Relaxed structures from a DFT study of CH2C adsorbed on Si-terminated TiSi(210) (axes b < c < a)

They can include metastable forms and reference structures, such as a clean host or a free molecule. Learned potentials proposed many of the starting structures, and made any amorphous part.

A slab (C2H2Si32Ti32), relaxed in rev-vdW-DF2 with the first 36 atoms held:
68
Lattice="10.9641 0 0 -4.5495 8.8918 0 0 0 25" pbc="T T F"
Si -0.157 1.901 6
Si 4.657 3.206 6
Si -2.432 6.347 6
Si 2.382 7.652 6
Ti 2.087 3.151 6.142
Ti 6.984 4.295 6.142
Ti -0.188 7.597 6.142
Ti 4.709 8.741 6.142
Ti 1.447 0.019 6.636
Ti 6.344 1.162 6.636
Ti -0.828 4.465 6.636
Ti 4.069 5.608 6.636
Si 3.774 1.107 6.778
Si 8.588 2.413 6.778
Si 1.499 5.553 6.778
Si 6.313 6.859 6.778
Si 8.401 0.67 8.426
Si 2.251 1.975 8.426
Si 6.126 5.116 8.426
Si -0.024 6.421 8.426
Ti -0.319 1.92 8.568
Ti 4.578 3.064 8.568
Ti -2.594 6.366 8.568
Ti 2.303 7.51 8.568
Ti 7.73 3.234 9.062
Ti 1.663 4.377 9.062
Ti 5.455 7.68 9.062
Ti -0.612 8.823 9.062
Si 6.182 1.181 9.204
Si -0.907 4.322 9.204
Si 3.907 5.627 9.204
Si -3.182 8.768 9.204
Si -0.155 0.744 10.852
Si 3.72 3.885 10.852
Si -2.43 5.19 10.852
Si 1.445 8.331 10.852
Ti 8.23 0.695 11.036
Ti 2.173 1.824 11.041
Ti 5.959 5.15 11.02
Ti -0.097 6.264 11.031
Ti 5.321 1.995 11.506
Ti -0.75 3.136 11.504
Ti 3.041 6.443 11.509
Ti -3.033 7.585 11.52
Si 7.621 3.142 11.612
Si 1.515 4.344 11.627
Si 5.343 7.58 11.644
Si -0.76 8.793 11.625
Ti -0.247 0.661 13.344
Ti 3.574 3.917 13.351
Si 6.144 3.893 13.43
Ti -2.519 5.104 13.411
Ti 1.328 8.375 13.35
Si 1.292 2.732 13.524
Si -0.94 7.194 13.477
Si 3.895 8.365 13.532
Ti 7.86 1.905 13.749
Ti 2.971 0.868 13.77
Ti 0.656 5.282 13.769
Ti 5.636 6.361 13.861
Si 5.254 1.844 14.195
Si -0.953 3.195 14.174
Si 2.952 6.281 14.19
Si -3.173 7.782 14.237
C 7.303 6.127 15.048
C 8.11 5.397 15.897
H 7.747 4.46 16.337
H -1.943 5.801 16.351

A slab (C2H2Si32Ti32), relaxed in rev-vdW-DF2 with the first 36 atoms held:
68
Lattice="10.9641 0 0 -4.5495 8.8918 0 0 0 25" pbc="T T F"
Si -0.157 1.901 6
Si 4.657 3.206 6
Si -2.432 6.347 6
Si 2.382 7.652 6
Ti 2.087 3.151 6.142
Ti 6.984 4.295 6.142
Ti -0.188 7.597 6.142
Ti 4.709 8.741 6.142
Ti 1.447 0.019 6.636
Ti 6.344 1.162 6.636
Ti -0.828 4.465 6.636
Ti 4.069 5.608 6.636
Si 3.774 1.107 6.778
Si 8.588 2.413 6.778
Si 1.499 5.553 6.778
Si 6.313 6.859 6.778
Si 8.401 0.67 8.426
Si 2.251 1.975 8.426
Si 6.126 5.116 8.426
Si -0.024 6.421 8.426
Ti -0.319 1.92 8.568
Ti 4.578 3.064 8.568
Ti -2.594 6.366 8.568
Ti 2.303 7.51 8.568
Ti 7.73 3.234 9.062
Ti 1.663 4.377 9.062
Ti 5.455 7.68 9.062
Ti -0.612 8.823 9.062
Si 6.182 1.181 9.204
Si -0.907 4.322 9.204
Si 3.907 5.627 9.204
Si -3.182 8.768 9.204
Si -0.155 0.744 10.852
Si 3.72 3.885 10.852
Si -2.43 5.19 10.852
Si 1.445 8.331 10.852
Ti 8.232 0.704 11.02
Ti 2.175 1.82 11.035
Ti 5.954 5.142 11.035
Ti -0.103 6.27 11.044
Ti 5.319 2.002 11.509
Ti -0.752 3.139 11.515
Ti 3.048 6.439 11.5
Ti -3.014 7.573 11.499
Si 7.624 3.13 11.646
Si 1.517 4.346 11.624
Si 5.35 7.583 11.61
Si -0.758 8.795 11.627
Ti -2.519 5.112 13.341
Ti -0.267 0.67 13.422
Ti 3.595 3.925 13.353
Si 3.872 8.33 13.401
Ti 1.299 8.364 13.358
Si 1.336 2.744 13.489
Si 6.164 3.924 13.52
Si -0.981 7.18 13.53
Ti 2.941 0.834 13.774
Ti 7.859 1.91 13.845
Ti 0.69 5.31 13.768
Ti 5.59 6.356 13.758
Si 5.233 1.835 14.199
Si -0.899 3.313 14.223
Si 2.977 6.288 14.192
Si -3.225 7.652 14.186
C 9.714 1.625 15.023
C 8.771 1.432 16.018
H 8.544 0.422 16.379
H 8.387 2.247 16.646

A slab (C2H2Si32Ti32), relaxed in rev-vdW-DF2 with the first 36 atoms held:
68
Lattice="10.9641 0 0 -4.5495 8.8918 0 0 0 25" pbc="T T F"
Si -0.157 1.901 6
Si 4.657 3.206 6
Si -2.432 6.347 6
Si 2.382 7.652 6
Ti 2.087 3.151 6.142
Ti 6.984 4.295 6.142
Ti -0.188 7.597 6.142
Ti 4.709 8.741 6.142
Ti 1.447 0.019 6.636
Ti 6.344 1.162 6.636
Ti -0.828 4.465 6.636
Ti 4.069 5.608 6.636
Si 3.774 1.107 6.778
Si 8.588 2.413 6.778
Si 1.499 5.553 6.778
Si 6.313 6.859 6.778
Si 8.401 0.67 8.426
Si 2.251 1.975 8.426
Si 6.126 5.116 8.426
Si -0.024 6.421 8.426
Ti -0.319 1.92 8.568
Ti 4.578 3.064 8.568
Ti -2.594 6.366 8.568
Ti 2.303 7.51 8.568
Ti 7.73 3.234 9.062
Ti 1.663 4.377 9.062
Ti 5.455 7.68 9.062
Ti -0.612 8.823 9.062
Si 6.182 1.181 9.204
Si -0.907 4.322 9.204
Si 3.907 5.627 9.204
Si -3.182 8.768 9.204
Si -0.155 0.744 10.852
Si 3.72 3.885 10.852
Si -2.43 5.19 10.852
Si 1.445 8.331 10.852
Ti 8.231 0.695 11.037
Ti 2.174 1.818 11.031
Ti 5.951 5.141 11.027
Ti -0.102 6.27 11.042
Ti 5.325 1.994 11.492
Ti -0.746 3.143 11.509
Ti 3.048 6.445 11.514
Ti -3.019 7.592 11.507
Si 7.63 3.129 11.61
Si 1.514 4.351 11.62
Si 5.359 7.573 11.645
Si -0.756 8.797 11.618
Ti -0.199 0.642 13.355
Si 6.207 3.905 13.417
Ti 3.602 3.987 13.42
Ti -2.466 5.077 13.351
Ti 1.308 8.421 13.357
Si 1.309 2.733 13.514
Si -0.961 7.191 13.525
Si 3.916 8.415 13.477
Ti 2.945 0.837 13.759
Ti 7.857 1.921 13.778
Ti 0.613 5.255 13.755
Ti 5.586 6.366 13.865
Si 5.238 1.871 14.184
Si -0.94 3.173 14.19
Si 2.842 6.4 14.173
Si -3.199 7.638 14.186
C 4.075 5.237 15.019
C 4.97 5.573 16.024
H 5.636 4.808 16.441
H 4.878 6.487 16.625
